Relaxed structures: CoPdGe4

Biaxial strain was applied to CoPdGe4 in the (0001) plane. Positive strain is tensile. Indices refer to the conventional cell of the ordered crystal (R-3m). On the cubic axes of the simpler crystal in which Co and Pd aren't told apart, (0001) is of the type {111}. The atoms and the rest of the lattice relaxed, so that the only stress is the imposed one.

CoPdGe4 (R-3m), relaxed in r2SCAN+rVV10:
{"group": "R-3m", "cell": {"a": 4.028, "c": 20.638}, "sites": [["Co", "3a", 0, 0, 0], ["Ge", "6c", 0, 0, 0.1155], ["Ge", "6c", 0, 0, 0.3711], ["Pd", "3b", 0, 0, 0.5]]}

CoPdGe4 (R-3m), -1% biaxial strain in the (0001) plane, relaxed in r2SCAN:
{"group": "R-3m", "cell": {"a": 4.0, "c": 21.177}, "sites": [["Co", "3a", 0, 0, 0], ["Ge", "6c", 0, 0, 0.1132], ["Ge", "6c", 0, 0, 0.3723], ["Pd", "3b", 0, 0, 0.5]]}

CoPdGe4 (R-3m), -1% biaxial strain in the (0001) plane, relaxed in PBEsol:
{"group": "R-3m", "cell": {"a": 3.997, "c": 20.868}, "sites": [["Co", "3a", 0, 0, 0], ["Ge", "6c", 0, 0, 0.1147], ["Ge", "6c", 0, 0, 0.3716], ["Pd", "3b", 0, 0, 0.5]]}

CoPdGe4 (R-3m), -1% biaxial strain in the (0001) plane, relaxed in r2SCAN+rVV10:
{"group": "R-3m", "cell": {"a": 3.987, "c": 21.072}, "sites": [["Co", "3a", 0, 0, 0], ["Ge", "6c", 0, 0, 0.1135], ["Ge", "6c", 0, 0, 0.3723], ["Pd", "3b", 0, 0, 0.5]]}

CoPdGe4 (R-3m), -1% biaxial strain in the (0001) plane, relaxed in HSE06:
{"group": "R-3m", "cell": {"a": 3.91, "c": 21.718}, "sites": [["Co", "3a", 0, 0, 0], ["Ge", "6c", 0, 0, 0.111], ["Ge", "6c", 0, 0, 0.3738], ["Pd", "3b", 0, 0, 0.5]]}

CoPdGe4 (R-3m), -2% biaxial strain in the (0001) plane, relaxed in r2SCAN:
{"group": "R-3m", "cell": {"a": 3.96, "c": 21.553}, "sites": [["Co", "3a", 0, 0, 0], ["Ge", "6c", 0, 0, 0.1116], ["Ge", "6c", 0, 0, 0.3733], ["Pd", "3b", 0, 0, 0.5]]}

CoPdGe4 (R-3m), -2% biaxial strain in the (0001) plane, relaxed in PBEsol:
{"group": "R-3m", "cell": {"a": 3.956, "c": 21.257}, "sites": [["Co", "3a", 0, 0, 0], ["Ge", "6c", 0, 0, 0.1131], ["Ge", "6c", 0, 0, 0.3725], ["Pd", "3b", 0, 0, 0.5]]}

CoPdGe4 (R-3m), -2% biaxial strain in the (0001) plane, relaxed in r2SCAN+rVV10:
{"group": "R-3m", "cell": {"a": 3.947, "c": 21.461}, "sites": [["Co", "3a", 0, 0, 0], ["Ge", "6c", 0, 0, 0.1118], ["Ge", "6c", 0, 0, 0.3733], ["Pd", "3b", 0, 0, 0.5]]}

CoPdGe4 (R-3m), -2% biaxial strain in the (0001) plane, relaxed in HSE06:
{"group": "R-3m", "cell": {"a": 3.871, "c": 21.94}, "sites": [["Co", "3a", 0, 0, 0], ["Ge", "6c", 0, 0, 0.1102], ["Ge", "6c", 0, 0, 0.3742], ["Pd", "3b", 0, 0, 0.5]]}

CoPdGe4 (R-3m), -3% biaxial strain in the (0001) plane, relaxed in r2SCAN:
{"group": "R-3m", "cell": {"a": 3.919, "c": 21.801}, "sites": [["Co", "3a", 0, 0, 0], ["Ge", "6c", 0, 0, 0.1107], ["Ge", "6c", 0, 0, 0.3737], ["Pd", "3b", 0, 0, 0.5]]}

CoPdGe4 (R-3m), -3% biaxial strain in the (0001) plane, relaxed in PBEsol:
{"group": "R-3m", "cell": {"a": 3.916, "c": 21.572}, "sites": [["Co", "3a", 0, 0, 0], ["Ge", "6c", 0, 0, 0.1119], ["Ge", "6c", 0, 0, 0.3732], ["Pd", "3b", 0, 0, 0.5]]}

CoPdGe4 (R-3m), -3% biaxial strain in the (0001) plane, relaxed in r2SCAN+rVV10:
{"group": "R-3m", "cell": {"a": 3.907, "c": 21.708}, "sites": [["Co", "3a", 0, 0, 0], ["Ge", "6c", 0, 0, 0.1109], ["Ge", "6c", 0, 0, 0.3738], ["Pd", "3b", 0, 0, 0.5]]}

CoPdGe4 (R-3m), -3% biaxial strain in the (0001) plane, relaxed in HSE06:
{"group": "R-3m", "cell": {"a": 3.831, "c": 22.161}, "sites": [["Co", "3a", 0, 0, 0], ["Ge", "6c", 0, 0, 0.1094], ["Ge", "6c", 0, 0, 0.3744], ["Pd", "3b", 0, 0, 0.5]]}

CoPdGe4 (R-3m), -3% biaxial strain in the (0001) plane, other dimensions held, relaxed in r2SCAN:
{"group": "R-3m", "cell": {"a": 3.919, "c": 20.736}, "sites": [["Co", "3a", 0, 0, 0], ["Ge", "6c", 0, 0, 0.1137], ["Ge", "6c", 0, 0, 0.3724], ["Pd", "3b", 0, 0, 0.5]]}

CoPdGe4 (R-3m), -3% biaxial strain in the (0001) plane, other dimensions held, relaxed in PBEsol:
{"group": "R-3m", "cell": {"a": 3.916, "c": 20.556}, "sites": [["Co", "3a", 0, 0, 0], ["Ge", "6c", 0, 0, 0.1147], ["Ge", "6c", 0, 0, 0.372], ["Pd", "3b", 0, 0, 0.5]]}

CoPdGe4 (R-3m), -3% biaxial strain in the (0001) plane, other dimensions held, relaxed in r2SCAN+rVV10:
{"group": "R-3m", "cell": {"a": 3.907, "c": 20.643}, "sites": [["Co", "3a", 0, 0, 0], ["Ge", "6c", 0, 0, 0.1139], ["Ge", "6c", 0, 0, 0.3724], ["Pd", "3b", 0, 0, 0.5]]}

CoPdGe4 (R-3m), -3% biaxial strain in the (0001) plane, other dimensions held, relaxed in HSE06:
{"group": "R-3m", "cell": {"a": 3.831, "c": 21.487}, "sites": [["Co", "3a", 0, 0, 0], ["Ge", "6c", 0, 0, 0.1108], ["Ge", "6c", 0, 0, 0.3742], ["Pd", "3b", 0, 0, 0.5]]}
